Relaxed point defects in RbAlO2 (Pbca)

Each is one defect in a periodic cell, named by the atoms that it adds and removes. Nearby atoms may have rearranged, and its site needn't be the most stable one. Unless it was free, the lattice is the bulk crystal's, which may come from another functional.

Al in place of one O atom (Al33O63Rb32, charge -3), relaxed in r2SCAN:
128
Lattice="11.1254 0 0 0 11.1947 0 0 0 15.8375" pbc="T T T"
O 0.197 8.011 0.075
O 8.165 2.689 0.207
O 5.803 8.143 0.187
O 11.002 3.621 0.635
Rb 1.317 0.098 0.736
O 2.596 3.377 0.682
Rb 6.864 11.182 0.873
Rb 6.906 5.469 1.013
Al 4.277 8.318 1.003
Al 9.852 8.307 0.955
Al 4.181 2.867 1.094
Al 9.564 2.902 1.245
Rb 1.39 5.848 1.351
O 4.315 1.237 1.748
O 3.988 6.825 1.875
O 9.428 6.854 1.863
O 9.865 1.334 1.993
O 10.061 9.639 2.087
O 4.367 9.609 2.189
O 4.636 3.995 2.37
O 9.098 4.035 2.529
Rb 1.577 8.612 2.841
Rb 7.132 8.339 2.877
Al 4.134 11.172 2.933
Rb 1.23 2.745 2.977
Al 4.274 5.557 3.042
Al 9.732 11.106 2.982
Rb 6.843 2.529 3.069
Al 9.587 5.612 3.093
O 2.538 0.109 3.636
O 8.119 11.01 3.673
O 0.064 5.731 3.788
O 5.721 6.005 3.894
O 5.33 0.145 4.214
O 2.916 5.499 4.158
O 10.879 0.029 4.309
O 8.505 5.964 4.422
Al 1.349 5.506 4.936
Rb 4.349 8.317 4.87
Rb 10.003 8.358 4.886
Al 6.904 11.043 4.931
Al 1.382 11.125 4.93
Rb 3.999 2.728 4.955
Rb 9.61 2.709 4.984
Al 6.933 5.588 5.056
O 6.774 3.932 5.644
O 1.102 3.948 5.69
O 1.631 9.551 5.655
O 6.869 9.507 5.766
O 1.637 1.166 6.13
O 7.241 1.153 6.058
O 1.261 6.757 6.156
O 6.657 6.653 6.4
Al 1.286 2.701 6.889
Al 6.868 2.673 6.862
Rb 4.14 5.516 6.918
Al 1.605 8.312 6.885
Rb 4.139 11.096 6.885
Rb 9.725 5.517 6.966
Al 7.109 8.237 6.953
Rb 9.729 11.151 6.969
O 8.794 8.185 7.402
O 3.209 8.193 7.585
O 5.358 2.482 7.716
O 10.914 2.541 7.759
O 2.628 3.116 7.915
O 8.125 3.015 8.026
O 0.373 8.643 8.086
O 6.055 8.473 8.32
Al 9.874 8.451 8.755
Al 4.069 2.819 8.856
Al 9.625 2.802 8.909
Rb 1.393 5.68 8.862
Al 4.393 8.413 8.869
Rb 6.845 11.166 8.889
Rb 6.946 5.626 9.006
Rb 1.408 11.181 8.986
O 9.276 9.898 9.517
O 4.142 9.996 9.518
O 4.445 4.298 9.72
O 9.925 4.291 9.778
O 9.863 7.085 9.83
O 9.532 1.434 9.988
O 3.873 1.504 9.986
O 4.213 7.104 10.008
Rb 1.302 2.989 10.543
Rb 6.74 2.753 10.737
Rb 1.582 8.23 10.825
Al 9.673 11.059 10.792
Al 4.087 11.154 10.829
Al 4.148 5.589 10.887
Al 9.762 5.671 10.857
Rb 7.17 8.447 10.967
O 0.086 10.485 11.364
O 8.174 5.589 11.583
O 5.634 0.051 11.652
O 2.614 5.349 11.668
O 2.849 10.528 11.87
O 8.422 10.953 12.014
O 5.412 5.587 12.084
O 10.972 5.734 12.099
Rb 9.353 2.952 12.564
Al 1.275 10.96 12.644
Al 6.913 0.033 12.845
Rb 4.231 2.922 12.781
Al 6.973 5.67 12.851
Rb 4.34 8.35 12.884
Rb 9.932 8.394 12.943
Al 1.401 5.636 12.954
O 1.789 7.314 13.425
Al 1.151 1.984 13.487
O 6.933 1.555 13.702
O 7.15 7.197 13.669
O 7.158 4.389 14.01
O 1.007 9.849 14.007
O 6.645 9.953 14.007
O 1.4 5.053 14.609
Rb 4.057 0.058 14.688
Rb 9.6 0.137 14.806
Al 6.906 2.878 14.846
Al 1.496 8.38 14.774
Al 7.046 8.47 14.844
Rb 4.096 5.6 14.914
Rb 9.764 5.572 14.864
Al 1.257 3.412 15.323
O 5.352 2.959 15.634
O 2.97 8.599 15.724
O 8.548 8.676 15.697

Al in place of one O atom (Al33O63Rb32, charge +2, atomic moments summing to 0.4 μB), loosely relaxed in r2SCAN:
128
Lattice="11.1254 0 0 0 11.1947 0 0 0 15.8375" pbc="T T T"
O 8.169 2.48 0.089
O 5.901 8.318 0.188
O 0.346 8.485 0.265
O 10.936 3.603 0.383
Al 3.974 2.62 0.845
Rb 6.951 5.582 1.005
Al 4.347 8.34 0.988
Al 9.888 8.376 1.032
Al 9.53 2.83 1.145
Rb 1.322 5.919 1.201
Rb 6.973 11.073 1.151
Rb 1.344 11.029 1.38
O 4.252 1.14 1.688
O 4.088 6.774 1.709
O 9.676 6.827 1.826
O 10.046 1.31 1.852
O 3.659 3.98 1.891
O 4.311 9.553 2.241
O 9.778 9.67 2.189
O 9.071 4.014 2.335
Al 4.069 5.447 2.842
Rb 6.648 2.691 2.937
Al 9.741 0.017 3.009
Al 9.592 5.538 3.028
Rb 7.105 8.292 3.023
Al 4.173 11.134 2.972
Rb 1.191 2.793 3.076
Rb 1.579 8.363 3.207
O 8.186 0.24 3.735
O 5.609 5.314 3.66
O 2.638 0.123 3.758
O 0.022 5.39 3.801
O 2.821 5.76 4.017
O 5.429 0.182 4.145
O 10.986 0.044 4.232
O 8.375 5.922 4.215
Rb 9.466 2.722 4.948
Al 1.347 5.526 4.927
Al 6.835 5.491 4.919
Rb 4.017 2.724 4.973
Rb 4.319 8.285 4.979
Rb 9.871 8.385 4.975
Al 1.429 11.162 4.999
Al 6.968 11.172 4.953
O 7.113 9.574 5.655
O 6.864 3.997 5.837
O 1.664 9.628 5.79
O 1.504 4.066 5.85
O 6.49 6.802 6.02
O 1.067 6.872 5.997
O 1.64 1.247 6.147
O 7.137 1.187 6.199
Rb 9.658 5.492 6.838
Al 7.039 8.264 6.822
Rb 4.108 5.44 6.914
Al 1.495 8.304 6.909
Rb 4.216 11.133 6.851
Rb 9.766 11.179 6.943
Al 1.283 2.743 6.957
Al 6.816 2.701 7.016
O 10.771 2.709 7.551
O 8.597 8.059 7.598
O 3.01 8.001 7.735
O 5.238 2.583 7.792
O 5.85 8.576 8.044
O 0.23 8.649 8.061
O 2.408 2.908 8.286
O 8.04 2.937 8.254
Rb 1.454 0.076 8.834
Rb 1.334 5.564 8.759
Al 4.315 8.418 8.83
Al 9.799 8.42 8.827
Rb 6.96 11.144 8.802
Al 9.67 2.852 8.9
Rb 6.913 5.632 8.853
Al 3.993 2.818 9.008
O 4.01 10.012 9.48
O 9.365 9.908 9.659
O 4.295 4.348 9.809
O 10.045 4.313 9.792
O 9.894 1.509 10.007
O 9.881 7.142 10.019
O 4.408 7.201 10.091
O 3.972 1.559 10.246
Rb 1.622 8.272 10.568
Rb 6.76 2.823 10.776
Rb 7.093 8.377 10.795
Al 4.296 11.117 10.788
Al 9.8 11.157 10.795
Rb 1.25 3.019 10.934
Al 9.746 5.637 10.89
Al 4.161 5.681 10.92
O 0.264 10.707 11.481
O 5.897 11.014 11.479
O 8.147 5.449 11.581
O 2.595 5.679 11.725
O 3.175 10.557 12.033
O 8.691 0.035 12.136
O 5.363 5.493 12.177
O 10.917 5.614 12.213
Al 1.594 10.888 12.499
Rb 9.818 8.458 12.734
Al 7.061 0.056 12.763
Rb 4.151 2.949 12.81
Rb 9.44 2.883 12.752
Al 6.964 5.624 12.856
Al 1.353 5.949 12.918
Rb 4.447 8.272 12.875
O 1.416 7.634 13.518
O 6.767 1.599 13.559
O 7.141 7.177 13.648
O 6.918 9.99 13.97
O 7.182 4.381 14.071
O 1.59 4.818 14.285
O 1.384 10.535 14.3
Al 1.538 1.197 14.365
Al 6.86 2.829 14.807
Rb 9.635 5.787 14.833
Al 7.15 8.476 14.813
Rb 4.504 11.078 14.796
Rb 4.256 5.648 14.899
Al 1.561 8.703 14.894
Rb 9.542 11.188 14.947
Al 1.07 3.419 15.114
O 2.449 2.251 15.592
O 5.282 2.934 15.593
O 8.7 8.535 15.608
O 3.138 8.658 15.587

Al in place of one O atom (Al33O63Rb32, charge -2, atomic moments summing to 0.5 μB), loosely relaxed in r2SCAN:
128
Lattice="11.1254 0 0 0 11.1947 0 0 0 15.8375" pbc="T T T"
O 0.188 8.04 0.052
O 8.165 2.675 0.193
O 5.789 8.141 0.172
O 11.006 3.59 0.587
O 2.6 3.356 0.674
Rb 1.334 0.145 0.785
Rb 6.87 11.177 0.911
Rb 6.915 5.47 1.02
Al 4.273 8.317 1.007
Al 9.85 8.314 0.957
Al 4.189 2.856 1.094
Al 9.566 2.891 1.229
Rb 1.382 5.851 1.293
O 4.316 1.225 1.74
O 3.974 6.818 1.866
O 9.44 6.849 1.851
O 9.877 1.32 1.965
O 10.073 9.64 2.092
O 4.372 9.603 2.194
O 4.631 3.99 2.361
O 9.122 4.028 2.507
Rb 7.136 8.343 2.887
Rb 1.581 8.583 2.875
Al 4.138 11.167 2.936
Rb 1.22 2.779 2.991
Al 4.272 5.552 3.036
Al 9.735 11.11 2.983
Rb 6.846 2.55 3.083
Al 9.6 5.607 3.082
O 2.535 0.11 3.624
O 8.126 11.022 3.681
O 0.083 5.723 3.763
O 5.726 6 3.876
O 5.335 0.152 4.208
O 2.918 5.492 4.152
O 10.887 0.047 4.303
O 8.511 5.941 4.411
Al 1.352 5.508 4.931
Rb 4.357 8.308 4.88
Rb 9.997 8.357 4.894
Al 6.906 11.05 4.935
Al 1.387 11.132 4.929
Rb 4.002 2.73 4.956
Rb 9.595 2.716 4.994
Al 6.931 5.586 5.047
O 6.76 3.94 5.665
O 1.102 3.961 5.711
O 1.639 9.563 5.667
O 6.873 9.519 5.781
O 1.651 1.181 6.119
O 7.23 1.162 6.062
O 1.254 6.768 6.137
O 6.658 6.662 6.381
Al 1.277 2.7 6.896
Al 6.852 2.674 6.877
Rb 4.142 5.507 6.912
Al 1.605 8.312 6.886
Rb 4.154 11.085 6.874
Rb 9.719 5.523 6.967
Al 7.11 8.237 6.956
Rb 9.723 11.141 6.951
O 8.792 8.182 7.416
O 3.205 8.175 7.593
O 5.34 2.482 7.739
O 10.904 2.532 7.763
O 8.11 3.01 8.045
O 2.588 3.104 7.968
O 0.37 8.646 8.084
O 6.054 8.456 8.325
Rb 1.391 5.65 8.847
Al 9.877 8.453 8.762
Al 4.048 2.82 8.877
Al 9.618 2.8 8.915
Al 4.393 8.409 8.869
Rb 1.42 11.193 8.942
Rb 6.865 11.16 8.87
Rb 6.944 5.628 9.002
O 9.286 9.902 9.528
O 4.143 10.004 9.495
O 4.425 4.304 9.733
O 9.945 4.288 9.78
O 9.879 7.092 9.847
O 9.546 1.442 10.006
O 3.854 1.521 10.032
O 4.207 7.115 10.032
Rb 1.265 2.944 10.645
Rb 6.688 2.744 10.725
Rb 1.599 8.236 10.758
Al 4.115 11.147 10.812
Al 9.688 11.063 10.798
Al 4.146 5.593 10.897
Al 9.761 5.668 10.852
Rb 7.175 8.447 10.959
O 0.121 10.491 11.337
O 5.667 0.035 11.623
O 8.175 5.582 11.586
O 2.611 5.333 11.69
O 2.897 10.514 11.873
O 8.457 10.947 12.043
O 5.403 5.569 12.103
O 10.972 5.702 12.101
Rb 9.292 2.943 12.538
Al 1.323 10.929 12.59
Al 6.927 0.035 12.836
Rb 4.153 2.902 12.831
Al 1.405 5.727 12.929
Al 6.972 5.674 12.852
Rb 4.35 8.346 12.883
Rb 9.938 8.406 12.935
O 1.748 7.38 13.423
Al 1.028 1.88 13.556
O 6.912 1.572 13.67
O 7.157 7.204 13.667
O 7.161 4.394 14.015
O 1.024 9.937 14.033
O 6.647 9.969 14.014
O 1.466 4.979 14.502
Rb 4.061 0.048 14.711
Rb 9.578 0.127 14.828
Al 6.898 2.876 14.838
Rb 9.77 5.565 14.848
Al 1.494 8.448 14.781
Al 7.043 8.478 14.845
Rb 4.135 5.613 14.921
Al 1.281 3.414 15.329
O 5.339 2.95 15.615
O 2.963 8.625 15.735
O 8.541 8.687 15.707
